Relaxed structures: P-6m2 WN(0001) on R3m NiS(10-11)

4 cells of WN(0001) on 1 of NiS(10-11), with [11-20] along [01-1-1]; the film is strained by +2.8% and −3.9% in the plane and +0.5% along its normal. The learned potential PET-MAD placed the film on the substrate, for up to three pairs of terminations. DFT then relaxed up to 6 Å on each side of the interface, with the rest of the substrate held and the rest of the film rigid, and the same atoms of each slab alone.

The interface (16 N, 12 Ni, 12 S and 16 W atoms), relaxed in r2SCAN+rVV10:
56
Lattice="5.5662 0 0 2.492 4.9771 0 0 0 35.84" pbc="T T F"
S 3.323 0.332 6.926
S 6.266 2.148 6.928
Ni 2.624 2.098 7.908
Ni 4.999 3.562 7.907
Ni 4.888 1.089 8.353
S 2.996 4.151 8.686
S 3.109 1.047 9.853
S 5.725 2.662 9.852
Ni 2.255 3.002 10.544
Ni 4.359 4.3 10.541
Ni 4.359 1.95 11.442
S 5.534 0.052 11.708
S 2.401 2.01 12.73
S 5.146 3.681 12.725
Ni 7.22 3.93 13.485
Ni 1.25 0.258 13.555
Ni 3.791 2.831 14.286
S 4.89 0.888 14.585
S 4.625 4.675 15.604
S 1.98 2.9 15.721
Ni 6.642 4.833 16.476
Ni 3.325 3.862 17.148
Ni 2.043 1.2 17.174
S 4.942 1.687 17.459
W 7.525 4.781 19.097
W 3.479 2.296 19.183
W 6.349 2.281 19.239
W 4.813 4.742 19.201
N 2.165 1.381 20.626
N 4.95 1.407 20.649
N 3.398 3.904 20.627
N 6.221 3.901 20.637
W 3.571 2.265 22.048
W 7.596 4.75 22.038
W 6.323 2.222 22.077
W 4.778 4.728 22.059
N 2.204 1.411 23.503
N 4.987 1.408 23.546
N 3.453 3.897 23.533
N 6.231 3.902 23.508
W 3.583 2.26 24.952
W 6.366 2.26 24.952
W 4.829 4.749 24.952
W 7.612 4.749 24.952
N 2.213 1.413 26.328
N 4.996 1.413 26.328
N 3.459 3.902 26.328
N 6.242 3.902 26.328
W 3.541 2.232 27.861
W 6.324 2.232 27.861
W 4.787 4.721 27.861
W 7.57 4.721 27.861
N 2.156 1.376 28.993
N 4.939 1.376 28.993
N 3.402 3.864 28.993
N 6.185 3.864 28.993

The strained slab of P-6m2 WN(0001) alone (16 N and 16 W atoms), relaxed in r2SCAN+rVV10:
32
Lattice="5.5662 0 0 2.492 4.9771 0 0 0 23.04" pbc="T T F"
W 3.563 2.29 6.61
W 6.345 2.292 6.609
W 4.808 4.78 6.609
W 7.592 4.779 6.609
N 2.148 1.416 8.032
N 4.931 1.417 8.032
N 3.394 3.905 8.032
N 6.177 3.905 8.033
W 3.532 2.272 9.444
W 6.316 2.272 9.444
W 4.779 4.76 9.444
W 7.562 4.761 9.444
N 2.185 1.441 10.923
N 4.968 1.441 10.923
N 3.431 3.929 10.923
N 6.214 3.929 10.923
W 3.558 2.289 12.348
W 6.341 2.289 12.348
W 4.804 4.778 12.348
W 7.588 4.778 12.348
N 2.188 1.442 13.724
N 4.971 1.442 13.724
N 3.434 3.931 13.724
N 6.217 3.931 13.724
W 3.516 2.261 15.257
W 6.299 2.261 15.257
W 4.762 4.75 15.257
W 7.545 4.75 15.257
N 2.131 1.405 16.388
N 4.914 1.405 16.388
N 3.377 3.893 16.388
N 6.16 3.893 16.388
